Relaxed structures from a DFT study of these cases:
- an O vacancy with added S near the interface of amorphous HfO2 on amorphous InGa3Zn2O8
- an O vacancy near the interface of amorphous HfO2 on amorphous InGa3Zn2O8

They can include metastable forms and reference structures, such as a clean host or a free molecule. Learned potentials proposed many of the starting structures, and made any amorphous part.

A periodic cell (Ga30Hf40In10O159SZn20, charge +4), relaxed in r2SCAN:
260
Lattice="11 0 0 0 11 0 0 0 25.96" pbc="T T T"
Ga 0.887 4.852 0.211
O 0.601 1.283 0.38
Ga 1.839 9.307 0.552
O 4.535 5.716 0.699
O 0.665 7.911 0.732
O 4.321 10.961 0.669
O 10.257 5.803 0.931
O 3.496 8.436 0.922
Zn 4.771 1.879 0.975
In 9.735 2.406 1.105
O 7.659 9.931 1.343
Zn 7.265 0.831 1.73
O 1.837 5.483 1.714
O 7.216 5.856 1.658
Zn 7.11 7.942 1.808
In 9.761 9.825 1.856
O 1.003 10.3 1.911
Zn 5.746 4.557 2.049
Ga 1.398 1.26 2.116
O 6.214 2.593 2.14
Ga 4.524 9.744 2.111
O 3.153 1.994 2.154
Ga 0.499 6.76 2.274
O 9.111 7.784 2.304
O 0.6 3.006 2.383
O 9.319 0.838 2.493
Ga 8.905 5.55 2.505
In 3.468 6.745 2.466
O 8.886 3.68 2.552
Zn 2.644 3.809 2.691
O 5.258 8.038 2.86
O 5.777 0.024 3.009
O 1.689 7.834 3.186
O 4.273 4.867 3.352
O 3.333 10.14 3.46
Zn 7.549 2.823 3.62
O 10.576 5.765 3.557
Zn 4.074 0.989 3.66
Ga 1.489 9.649 3.706
Ga 0.192 4.045 3.884
O 1.167 0.717 4.026
O 10.322 9.62 4.032
O 8.129 6.043 4.231
In 10.089 0.782 4.506
In 9.103 7.894 4.466
Ga 6.763 10.588 4.473
O 1.923 4.271 4.572
Ga 5.515 7.809 4.702
O 7.144 8.827 4.688
O 3.512 6.87 4.84
O 8.029 0.916 4.947
O 10.25 2.928 5.01
O 6.645 3.504 5.123
Ga 3.521 5.011 5.135
O 3.715 1.905 5.251
Ga 7.234 5.155 5.522
O 1.669 9.388 5.596
O 5.896 6.375 5.753
O 5.908 0.144 6.013
In 1.949 1.116 5.96
Ga 2.806 8.059 6.024
Zn 5.103 2.815 6.136
O 9.774 7.842 6.446
O 4.613 8.634 6.357
O 10.835 0.296 6.574
Zn 0.002 9.306 6.61
Ga 7.481 1.02 6.758
Ga 10.512 3.3 6.775
O 4.122 4.467 6.827
Ga 4.776 10.306 7.143
O 1.166 2.616 7.216
O 10.534 5.067 7.241
O 7.966 5.161 7.245
O 3.09 -0.001 7.441
Zn 5.623 7.173 7.443
O 6.329 2.23 7.571
O 9.155 2.244 7.572
Ga 9.16 6.555 7.597
O 2.1 7.447 7.627
Zn 1.066 5.857 7.808
O 8.333 10.693 7.817
Ga 9.952 0.559 8.238
O 7.387 7.563 8.281
In 7.748 3.531 8.56
Ga 4.291 4.59 8.711
O 0.392 9.794 8.673
O 5.795 10.276 8.684
Zn 1.891 2.392 8.891
Ga 7.47 9.339 8.858
Ga 2.205 10.261 8.881
O 4.576 6.587 9.013
Zn 5.542 1.382 9.181
O 3.837 2.805 9.207
O 10.21 6.887 9.184
O 2.358 5.387 9.283
Ga 2.828 7.338 9.389
O 6.095 4.549 9.52
O 3.459 9.101 9.565
O 2.053 0.688 10.006
O 7.232 1.975 10.031
Ga 10.712 8.644 9.994
O 9.922 0.956 10.095
O 8.92 9.272 10.144
In 6.442 6.536 10.163
O 8.925 4.123 10.378
O 0.933 2.986 10.514
Ga 9.629 5.834 10.62
O 1.349 7.765 10.626
O 6.393 8.667 10.61
Ga 4.848 9.76 10.697
Ga 1.683 4.617 10.8
O 4.959 0.588 10.863
Ga 8.289 0.84 11.005
Zn 0.554 0.454 11.158
In 3.431 1.932 11.181
Zn 7.242 3.478 11.342
O 8.227 6.777 11.254
O 3.307 4.052 11.614
O 0.115 5.26 11.597
Ga 7.976 8.722 11.717
O 0.073 9.647 11.849
In 10.228 3.025 11.881
O 5.589 6.065 12.23
O 7.863 10.607 12.287
O 4.358 9.097 12.373
O 8.212 2.101 12.483
Ga 1.111 8.126 12.484
S 5.925 4.622 12.76
O 2.891 0.937 12.883
O 0.062 1.356 12.861
O 2.151 6.328 13.022
Ga 2.958 4.605 13.307
O 10.551 7.398 13.251
Zn 5.647 7.965 13.251
O 7.519 8.238 13.425
Zn 10.239 10.524 13.416
O 1.419 3.648 13.624
O 9.659 4.168 13.591
Zn 3.414 10.16 13.613
Hf 0.163 5.537 13.743
Hf 7.432 0.863 14.101
O 6.764 4.767 14.106
O 1.974 8.72 14.075
Hf 1.684 1.616 14.308
Zn 8.86 7.592 14.546
O 3.973 5.267 14.679
O 5.843 2.088 14.864
Hf 3.009 7.135 14.89
O 8.917 10.784 14.853
O 4.866 7.934 15.028
O 0.464 10.983 15.005
O 6.064 10.585 15.126
O 8.531 2.235 15.303
O 9.715 5.995 15.277
O 3.34 2.546 15.393
Hf 8.606 4.239 15.364
O 1.367 5.85 15.414
O 2.954 10.893 15.413
Hf 5.178 3.883 15.504
O 0.688 2.318 16.035
Hf 4.666 0.766 16.226
Hf 10.014 1.101 16.164
O 7.823 7.783 16.306
Hf 1.267 9.607 16.348
Hf 6.125 8.948 16.381
O 6.907 4.666 16.533
O 2.582 7.976 16.646
O 10.774 8.026 16.68
Hf 0.063 5.995 16.922
O 9.868 4.264 16.991
Hf 2.255 3.008 17.212
O 4.363 3.93 17.303
O 10.36 10.454 17.354
O 4.749 9.98 17.474
O 6.044 1.373 17.644
O 5.388 7.478 17.739
Hf 9.095 8.668 17.775
O 3.542 1.599 17.891
O 1.585 4.762 17.92
O 7.468 9.885 17.889
O 9.547 1.767 18.01
Hf 6.74 6.066 18.002
O 2.084 10.171 18.003
Hf 3.506 8.307 18.477
O 1.174 2.052 18.69
O 8.333 6.978 18.776
Hf 5.278 2.899 18.895
Hf 10.39 3.5 18.92
O 10.718 5.908 18.926
O 1.599 7.778 19.189
Hf 10.123 0.287 19.347
O 5.962 4.91 19.326
Hf 6.561 0.183 19.363
Hf 2.738 0.548 19.465
O 3.667 6.441 19.518
O 10.075 9.036 19.496
O 8.797 4.382 19.817
O 6.991 2.242 19.859
Hf 1.681 5.809 19.874
O 4.743 1.047 20.047
O 3.485 9.596 20.086
O 0.861 10.916 20.323
O 8.379 10.963 20.285
O 4.148 3.482 20.441
O 9.986 2.049 20.495
O 0.668 4.045 20.466
Hf 9.434 6.259 20.494
Hf 0.841 8.889 20.71
O 6.226 9.785 20.924
Hf 4.622 5.375 21.138
O 2.457 1.675 21.213
O 0.276 6.87 21.3
Hf 7.772 3.345 21.387
O 8.235 7.617 21.4
Hf 0.631 2.302 21.609
O 2.589 5.678 21.697
O 6.562 4.919 21.847
O 5.301 7.204 21.928
Hf 4.453 9.116 21.898
Hf 8.145 9.6 21.875
O 10.291 9.534 22.016
Hf 4.278 2.089 22.101
O 2.323 8.488 22.123
O 9.008 5.235 22.229
O 6.297 2.225 22.515
O 4.298 0.018 22.552
O 4.216 4.052 22.896
Hf 7.175 6.622 22.892
O 8.757 2.722 23.055
Hf 1.663 6.799 23.118
O 0.514 3.47 23.2
O 0.472 0.932 23.264
O 7.176 8.666 23.47
O 8.68 10.716 23.557
Hf 10.693 10.183 23.86
Hf 9.662 4.354 23.967
O 0.329 8.219 23.972
O 4.315 8.93 24.026
O 3.213 1.741 24.065
Hf 7.146 2.158 24.444
O 5.829 5.956 24.427
O 3.135 6.38 24.392
O 0.335 5.784 24.496
O 8.61 6.391 24.504
Hf 3.937 10.866 24.587
O 6.086 0.29 24.692
Hf 1.296 2.186 24.711
Hf 4.156 4.472 24.826
O 1.932 10.278 24.964
O 8.056 3.87 25.157
Hf 7.491 9.934 25.182
O 5.437 2.992 25.394
Hf 10.202 7.338 25.403
Hf 4.667 7.454 25.372
O 2.352 3.831 25.512
O 10.707 3.478 25.568
O 9.611 9.366 25.57
Zn 7.242 5.495 25.762
O 8.229 1.207 25.912
O 6.374 8.295 25.942

A periodic cell (Ga30Hf40In10O159SZn20, charge +4), relaxed in r2SCAN:
260
Lattice="11 0 0 0 11 0 0 0 25.96" pbc="T T T"
Ga 0.892 4.855 0.211
O 0.608 1.29 0.384
Ga 1.845 9.313 0.558
O 4.544 5.719 0.698
O 0.664 7.922 0.737
O 4.327 10.966 0.671
O 10.263 5.81 0.932
O 3.503 8.441 0.924
Zn 4.776 1.884 0.977
In 9.742 2.412 1.109
O 7.663 9.937 1.339
Zn 7.27 0.836 1.73
O 1.844 5.489 1.713
O 7.222 5.86 1.66
Zn 7.112 7.947 1.811
In 9.764 9.827 1.86
O 1.008 10.306 1.917
Ga 1.404 1.265 2.119
O 6.22 2.599 2.14
Zn 5.751 4.562 2.05
Ga 4.528 9.751 2.115
O 3.159 2 2.157
Ga 0.508 6.766 2.275
O 9.109 7.79 2.313
O 0.606 3.012 2.387
O 9.324 0.842 2.496
Ga 8.909 5.558 2.51
In 3.476 6.751 2.469
O 8.893 3.688 2.555
Zn 2.651 3.815 2.696
O 5.264 8.046 2.865
O 5.783 0.032 3.012
O 1.698 7.84 3.185
O 4.278 4.875 3.355
O 3.34 10.149 3.467
Zn 7.553 2.834 3.621
O 10.583 5.772 3.558
Zn 4.082 0.999 3.666
Ga 1.496 9.654 3.711
Ga 0.197 4.053 3.886
O 1.17 0.725 4.031
O 10.321 9.627 4.04
O 8.136 6.047 4.24
In 10.09 0.79 4.509
In 9.1 7.902 4.475
Ga 6.766 10.602 4.481
O 1.927 4.278 4.577
Ga 5.514 7.823 4.71
O 7.143 8.841 4.698
O 3.517 6.877 4.845
O 8.031 0.933 4.95
O 10.256 2.938 5.014
O 6.649 3.516 5.124
Ga 3.526 5.018 5.141
O 3.719 1.932 5.247
Ga 7.236 5.165 5.532
O 1.662 9.381 5.599
O 5.903 6.391 5.76
O 5.904 0.168 6.015
In 1.949 1.151 5.957
Ga 2.805 8.061 6.029
Zn 5.108 2.832 6.142
O 4.611 8.644 6.364
O 9.764 7.853 6.458
O 10.837 0.314 6.577
Zn 10.991 9.321 6.603
Ga 7.48 1.048 6.761
Ga 10.506 3.319 6.78
O 4.133 4.484 6.838
Ga 4.772 10.321 7.141
O 1.163 2.641 7.221
O 10.518 5.08 7.261
O 7.95 5.178 7.264
O 3.082 0.013 7.426
Zn 5.629 7.18 7.454
O 6.336 2.259 7.579
O 9.153 2.264 7.583
Ga 9.139 6.578 7.62
O 2.098 7.446 7.631
Zn 1.048 5.87 7.83
O 8.329 10.717 7.816
Ga 9.95 0.574 8.241
O 7.386 7.582 8.293
In 7.756 3.555 8.587
Ga 4.294 4.596 8.728
O 0.375 9.803 8.669
O 5.792 10.301 8.681
Zn 1.899 2.383 8.883
Ga 7.463 9.363 8.856
Ga 2.194 10.256 8.857
O 4.581 6.592 9.025
Zn 5.525 1.41 9.179
O 3.84 2.807 9.196
O 10.206 6.896 9.203
O 2.363 5.391 9.291
Ga 2.83 7.346 9.39
O 3.462 9.108 9.536
O 6.097 4.563 9.575
O 2.043 0.667 9.994
O 7.2 2.022 10.049
Ga 10.7 8.65 9.992
O 9.916 1.002 10.101
O 8.916 9.31 10.135
In 6.423 6.557 10.206
O 8.92 4.148 10.414
O 1.042 2.953 10.573
O 1.353 7.777 10.617
O 6.379 8.692 10.613
Ga 9.635 5.858 10.662
Ga 4.833 9.784 10.683
Ga 1.733 4.614 10.818
O 4.935 0.607 10.854
Ga 8.275 0.903 11.01
Zn 0.546 0.433 11.148
In 3.396 1.938 11.18
O 8.229 6.829 11.249
Zn 7.152 3.528 11.357
O 3.424 4.076 11.595
O 0.131 5.207 11.593
Ga 7.972 8.776 11.708
In 10.238 3.019 11.86
O 0.049 9.636 11.852
O 5.637 6.119 12.338
O 7.826 10.66 12.262
O 4.324 9.11 12.352
O 8.205 2.155 12.496
Ga 1.089 8.11 12.474
O 0.073 1.344 12.845
O 2.897 0.939 12.895
S 6.311 4.858 13.014
O 2.183 6.329 13.002
O 10.544 7.315 13.17
Zn 5.645 8.034 13.239
Ga 3.024 4.642 13.26
O 7.516 8.352 13.432
Zn 10.239 10.519 13.424
O 1.532 3.639 13.599
Zn 3.382 10.155 13.604
O 9.894 3.994 13.717
O 7.579 5.33 13.788
Hf 0.23 5.501 13.753
Hf 7.42 0.882 14.088
O 1.947 8.7 14.072
Hf 1.671 1.627 14.293
Zn 8.745 7.405 14.444
O 3.999 5.263 14.666
O 5.822 2.104 14.809
O 8.912 10.802 14.833
Hf 3.022 7.142 14.883
O 4.871 7.947 15.02
O 0.461 10.986 15.009
O 6.063 10.593 15.131
O 8.486 2.229 15.334
Hf 8.666 4.231 15.34
O 9.79 5.993 15.26
O 3.328 2.501 15.426
O 1.415 5.838 15.427
O 2.948 10.858 15.417
Hf 5.08 3.828 15.532
O 0.664 2.331 16.024
Hf 4.654 0.729 16.227
Hf 9.996 1.093 16.154
O 6.831 4.689 16.316
O 7.801 7.71 16.311
Hf 6.143 8.943 16.37
Hf 1.265 9.604 16.35
O 2.593 7.972 16.642
O 10.795 8.018 16.705
Hf 0.085 5.996 16.926
O 9.827 4.308 17.029
Hf 2.226 2.963 17.233
O 4.3 3.917 17.328
O 10.354 10.449 17.345
O 4.757 9.965 17.468
O 6.037 1.38 17.626
O 5.394 7.465 17.727
Hf 9.1 8.642 17.765
O 3.532 1.565 17.903
O 1.549 4.715 17.938
Hf 6.763 6.06 17.89
O 7.476 9.871 17.863
O 9.546 1.769 18.006
O 2.084 10.152 18.011
Hf 3.514 8.289 18.473
O 1.147 2.005 18.696
O 8.324 6.954 18.761
Hf 5.282 2.89 18.892
Hf 10.395 3.496 18.921
O 10.726 5.923 18.935
O 6.006 4.881 19.219
O 1.617 7.765 19.199
Hf 10.145 0.286 19.333
Hf 6.572 0.177 19.352
Hf 2.753 0.516 19.481
O 3.674 6.409 19.5
O 10.08 9.016 19.483
O 8.816 4.371 19.833
O 7.001 2.227 19.855
Hf 1.68 5.795 19.882
O 4.757 1.041 20.049
O 3.519 9.582 20.077
O 0.87 10.896 20.336
O 8.394 10.947 20.259
O 4.171 3.486 20.442
O 9.99 2.037 20.497
O 0.678 4.031 20.469
Hf 9.424 6.257 20.485
Hf 0.829 8.87 20.712
O 6.235 9.794 20.921
Hf 4.625 5.381 21.121
O 2.466 1.678 21.204
O 0.275 6.858 21.309
Hf 7.776 3.337 21.381
O 8.232 7.622 21.39
Hf 0.635 2.289 21.609
O 2.601 5.682 21.697
O 6.566 4.927 21.801
O 5.302 7.205 21.922
Hf 4.463 9.117 21.9
Hf 8.147 9.602 21.87
O 10.287 9.525 22.017
Hf 4.285 2.092 22.102
O 2.329 8.489 22.115
O 8.996 5.247 22.236
O 6.302 2.23 22.515
O 4.302 0.019 22.552
O 4.224 4.057 22.893
Hf 7.18 6.62 22.884
O 8.763 2.724 23.051
Hf 1.67 6.803 23.119
O 0.515 3.466 23.197
O 0.479 0.928 23.267
O 7.177 8.665 23.463
O 8.682 10.719 23.554
Hf 10.693 10.182 23.858
Hf 9.667 4.356 23.962
O 0.342 8.224 23.975
O 4.32 8.933 24.028
O 3.217 1.745 24.063
Hf 7.153 2.162 24.445
O 5.835 5.956 24.419
O 3.141 6.382 24.393
O 0.34 5.787 24.494
O 8.613 6.403 24.505
Hf 3.942 10.868 24.589
O 6.092 0.292 24.692
Hf 1.3 2.189 24.712
Hf 4.163 4.473 24.822
O 1.94 10.284 24.97
O 8.057 3.881 25.147
Hf 7.495 9.932 25.178
O 5.441 2.993 25.393
Hf 10.209 7.34 25.402
Hf 4.673 7.455 25.372
O 2.356 3.834 25.509
O 10.71 3.484 25.568
O 9.614 9.367 25.567
Zn 7.248 5.507 25.761
O 8.237 1.218 25.914
O 6.382 8.292 25.94

A periodic cell (Ga30Hf40In10O159SZn20, charge +3, net moment 1 μB), relaxed in r2SCAN:
260
Lattice="11 0 0 0 11 0 0 0 25.96" pbc="T T T"
Ga 0.882 4.86 0.214
O 0.62 1.319 0.411
Ga 1.851 9.318 0.563
O 4.543 5.727 0.698
O 0.657 7.936 0.749
O 4.352 10.969 0.684
O 3.512 8.445 0.927
Zn 4.785 1.887 0.988
O 10.267 5.815 0.955
In 9.736 2.434 1.132
O 7.665 9.944 1.338
Zn 7.287 0.843 1.75
O 1.848 5.501 1.713
O 7.238 5.859 1.663
Zn 7.12 7.953 1.808
In 9.77 9.83 1.86
O 1.017 10.314 1.921
Zn 5.777 4.554 2.002
Ga 1.417 1.277 2.133
Ga 4.563 9.758 2.128
O 3.171 2.013 2.169
O 6.227 2.597 2.168
Ga 0.509 6.77 2.286
O 9.103 7.793 2.328
O 0.627 3.04 2.426
In 3.495 6.766 2.441
O 9.34 0.847 2.497
O 8.876 3.684 2.604
Ga 8.904 5.557 2.55
Zn 2.639 3.832 2.676
O 5.311 8.053 2.858
O 5.81 0.037 3.044
O 1.708 7.841 3.191
O 4.307 4.84 3.299
O 3.356 10.172 3.455
O 10.582 5.78 3.579
Zn 4.104 1.017 3.678
Zn 7.503 2.878 3.684
Ga 1.516 9.664 3.706
Ga 0.235 4.08 3.936
O 1.195 0.738 4.032
O 10.325 9.64 4.032
O 8.117 6.06 4.279
In 10.105 0.803 4.505
In 9.101 7.919 4.486
Ga 6.779 10.612 4.527
O 1.96 4.378 4.62
Ga 5.555 7.767 4.714
O 3.623 6.894 4.751
O 7.147 8.843 4.752
O 8.05 0.952 4.977
O 10.327 2.939 5.061
Ga 3.659 5.025 5.061
O 3.731 2.001 5.241
O 6.645 3.565 5.223
O 1.71 9.369 5.577
Ga 7.343 5.185 5.678
O 5.886 6.308 5.813
O 5.908 0.238 6.032
In 1.97 1.172 5.963
Ga 2.821 8.012 5.974
Zn 5.133 2.776 6.22
O 4.613 8.665 6.308
O 9.851 7.822 6.421
O 10.905 0.304 6.53
Zn 0.07 9.283 6.601
Ga 7.528 1.089 6.809
Ga 10.527 3.302 6.842
O 3.815 4.52 6.888
Ga 4.77 10.331 7.116
O 10.959 5.041 7.222
O 1.232 2.644 7.291
Zn 1.861 5.128 7.317
O 8.3 5.108 7.281
O 3.086 0.024 7.405
Zn 5.515 7.223 7.449
Ga 9.678 6.371 7.506
O 2.139 7.18 7.456
O 9.178 2.236 7.583
O 6.368 2.274 7.661
O 8.384 10.678 7.781
Ga 10.033 0.558 8.169
O 7.181 7.632 8.347
O 0.448 9.751 8.613
O 5.776 10.323 8.653
In 7.79 3.494 8.792
Ga 4.314 4.574 8.814
Ga 7.411 9.374 8.802
Ga 2.244 10.263 8.872
Zn 2.004 2.312 8.964
O 4.495 6.586 8.993
O 10.066 7.06 9.227
Zn 5.683 1.307 9.297
O 3.94 2.761 9.267
O 2.42 5.263 9.324
Ga 2.703 7.252 9.262
O 6.119 4.641 9.391
O 3.468 9.03 9.465
O 2.218 0.64 10.044
O 10.191 0.884 9.999
O 7.513 1.648 9.972
Ga 10.764 8.716 10.018
In 6.337 6.634 10.11
O 9.193 4.126 10.21
O 8.85 9.426 10.207
O 1.057 2.91 10.585
Ga 9.675 5.862 10.555
O 1.361 7.773 10.566
O 6.38 8.765 10.71
Ga 4.734 9.712 10.734
Ga 8.567 0.424 10.755
Ga 1.738 4.562 10.886
O 5.013 0.504 10.953
Zn 0.768 0.515 11.28
In 3.632 1.971 11.313
O 8.16 6.614 11.329
O 0.182 5.352 11.526
In 10.248 3.096 11.744
O 3.366 4.075 11.675
Ga 7.926 8.781 11.795
O 0.148 9.653 11.822
S 6.406 3.145 11.915
O 5.459 6.303 12.102
O 4.209 9.117 12.41
O 8.171 10.691 12.411
Ga 1.169 8.104 12.473
Zn 7.326 5.309 12.575
O 7.362 2.178 12.691
Ga 3.929 5.47 12.656
O 2.644 0.918 12.836
O 10.755 1.369 12.79
O 2.329 6.485 12.912
O 10.571 7.382 13.191
O 9.411 4.302 13.346
Zn 5.573 7.997 13.251
O 1.098 3.651 13.376
Zn 10.172 10.531 13.401
O 7.516 8.186 13.453
Zn 3.269 10.191 13.648
Hf 0.171 5.465 13.66
Hf 7.359 0.786 14.248
Hf 1.51 1.907 14.184
O 1.895 8.669 14.193
O 6.852 4.732 14.321
O 4.073 5.261 14.497
Zn 8.959 7.621 14.584
Hf 2.997 7.065 14.934
O 0.526 0.071 14.972
O 5.738 2.045 14.957
O 8.913 10.71 14.965
O 4.853 7.927 15.058
O 9.752 5.909 15.207
O 6.044 10.55 15.191
O 8.541 2.201 15.257
Hf 8.543 4.222 15.338
O 1.374 5.775 15.34
O 3.17 2.421 15.36
Hf 5.262 3.938 15.439
O 3.098 10.614 15.531
O 0.575 2.44 15.987
Hf 10.022 1.062 16.16
Hf 4.595 0.768 16.25
O 7.828 7.744 16.303
Hf 1.328 9.607 16.281
Hf 6.119 8.897 16.437
O 10.752 7.992 16.604
O 6.925 4.521 16.709
O 2.566 7.891 16.701
Hf 0.071 5.96 16.881
O 9.816 4.314 17.046
Hf 2.225 3.002 17.162
O 4.334 3.901 17.22
O 10.418 10.439 17.359
O 6.027 1.347 17.653
O 5.387 7.414 17.74
O 4.841 9.951 17.666
Hf 9.131 8.647 17.755
O 3.516 1.605 17.889
O 1.589 4.767 17.896
O 7.516 9.868 17.871
O 9.512 1.749 17.998
Hf 6.765 6.022 18.036
O 2.119 10.133 17.996
Hf 3.506 8.305 18.492
O 1.14 2.038 18.641
O 8.337 6.987 18.79
Hf 5.262 2.903 18.854
Hf 10.353 3.487 18.895
O 10.726 5.938 18.909
O 1.595 7.775 19.209
Hf 6.5 0.136 19.314
Hf 10.082 0.272 19.336
O 5.918 4.91 19.357
Hf 2.704 0.537 19.451
O 3.655 6.44 19.534
O 10.079 9.025 19.494
O 8.777 4.394 19.82
O 6.949 2.236 19.856
Hf 1.668 5.802 19.858
O 4.705 1.032 20.04
O 3.394 9.589 20.141
O 0.827 10.929 20.313
O 8.331 10.944 20.266
O 4.134 3.469 20.425
O 0.639 4.035 20.447
O 9.949 2.039 20.492
Hf 9.443 6.268 20.481
Hf 0.862 8.899 20.703
O 6.186 9.751 20.914
Hf 4.61 5.363 21.132
O 2.425 1.675 21.212
O 0.275 6.875 21.306
Hf 7.751 3.326 21.367
O 8.224 7.617 21.395
Hf 0.6 2.3 21.6
O 2.57 5.659 21.694
O 6.558 4.91 21.85
O 5.283 7.192 21.94
Hf 4.431 9.111 21.908
Hf 8.12 9.597 21.857
O 10.275 9.534 22.007
Hf 4.267 2.077 22.07
O 9.007 5.254 22.235
O 2.308 8.48 22.162
O 6.283 2.219 22.523
O 4.289 0.019 22.561
O 4.207 4.039 22.889
Hf 7.171 6.616 22.88
O 8.747 2.723 23.047
Hf 1.649 6.788 23.108
O 0.501 3.469 23.199
O 0.456 0.932 23.276
O 7.158 8.666 23.464
O 8.664 10.714 23.55
Hf 10.669 10.179 23.843
Hf 9.655 4.356 23.954
O 0.321 8.221 23.979
O 4.313 8.944 24.038
O 3.208 1.749 24.073
Hf 7.146 2.168 24.443
O 5.828 5.952 24.427
O 3.136 6.377 24.388
O 0.328 5.787 24.505
O 8.608 6.413 24.508
Hf 3.943 10.882 24.597
O 6.092 0.299 24.697
Hf 1.291 2.187 24.713
Hf 4.151 4.471 24.811
O 1.946 10.298 24.985
O 8.046 3.891 25.143
Hf 7.486 9.929 25.175
O 5.437 3.003 25.413
Hf 10.203 7.343 25.41
Hf 4.671 7.455 25.358
O 2.346 3.839 25.513
O 10.695 3.489 25.577
O 9.603 9.37 25.569
Zn 7.254 5.524 25.759
O 8.235 1.241 25.925
O 6.384 8.287 25.94
